Relaxed structures: In0.1875Al0.8125As/GaSb on In0.625Al0.375As(001)

Each layer is strained to the substrate's lattice, and an alloy is one quasirandom cell.

A superlattice of the two layers (Al20As24Ga24In4Sb24), relaxed in r2SCAN:
96
Lattice="8.3835 0 0 0 8.3835 0 0 0 35.4624" pbc="T T T"
In 0 0 0.701
Al 4.192 0 0.684
Al 0 4.192 0.724
Al 4.192 4.192 0.674
As 2.21 0 2.145
As 6.173 0 2.145
As 2.122 4.192 2.068
As 6.261 4.192 2.068
Al 2.148 2.108 3.453
Al 6.235 2.108 3.453
Al 2.148 6.276 3.453
Al 6.235 6.276 3.453
As 0 2.095 4.681
As 0 6.289 4.681
As 4.192 2.106 4.889
As 4.192 6.277 4.889
In 0 0 6.253
Al 4.192 0 6.263
In 0 4.192 6.251
Al 4.192 4.192 6.254
As 2.194 0 7.728
As 6.189 0 7.728
As 2.207 4.192 7.704
As 6.177 4.192 7.704
Al 2.146 2.11 9.053
Al 6.238 2.11 9.053
Al 2.146 6.274 9.053
Al 6.238 6.274 9.053
As 0 2.192 10.312
As 0 6.192 10.312
As 4.192 2.095 10.475
As 4.192 6.289 10.475
In 0 0 11.781
Al 4.192 0 11.832
Al 0 4.192 11.768
Al 4.192 4.192 11.824
As 2.084 4.192 13.16
As 6.3 4.192 13.16
As 2.183 0 13.257
As 6.201 0 13.257
Al 2.105 2.116 14.548
Al 6.279 2.116 14.548
Al 2.105 6.267 14.548
Al 6.279 6.267 14.548
As 0 2.098 15.879
As 4.192 2.119 15.902
As 0 6.285 15.879
As 4.192 6.265 15.902
Ga 4.192 0 17.25
Ga 0 0 17.25
Ga 0 4.192 17.256
Ga 4.192 4.192 17.288
Sb 2.096 0 18.823
Sb 6.288 0 18.823
Sb 2.088 4.192 18.839
Sb 6.295 4.192 18.839
Ga 2.093 2.092 20.396
Ga 6.29 2.092 20.396
Ga 2.093 6.291 20.396
Ga 6.29 6.291 20.396
Sb 0 2.093 21.968
Sb 4.192 2.095 21.963
Sb 0 6.29 21.968
Sb 4.192 6.288 21.963
Ga 0 0 23.537
Ga 4.192 0 23.534
Ga 0 4.192 23.536
Ga 4.192 4.192 23.534
Sb 2.095 0 25.102
Sb 6.288 0 25.102
Sb 2.096 4.192 25.106
Sb 6.287 4.192 25.106
Ga 2.094 2.093 26.674
Ga 6.289 2.093 26.674
Ga 2.094 6.29 26.674
Ga 6.289 6.29 26.674
Sb 0 2.095 28.247
Sb 4.192 2.087 28.239
Sb 0 6.289 28.247
Sb 4.192 6.297 28.239
Ga 0 0 29.821
Ga 4.192 0 29.826
Ga 0 4.192 29.817
Ga 4.192 4.192 29.787
Sb 2.093 0 31.397
Sb 6.29 0 31.397
Sb 2.112 4.192 31.365
Sb 6.271 4.192 31.365
Ga 2.111 2.109 32.951
Ga 6.273 2.109 32.951
Ga 2.111 6.274 32.951
Ga 6.273 6.274 32.951
Sb 4.192 2.094 34.542
Sb 0 2.187 34.487
Sb 0 6.196 34.487
Sb 4.192 6.29 34.542
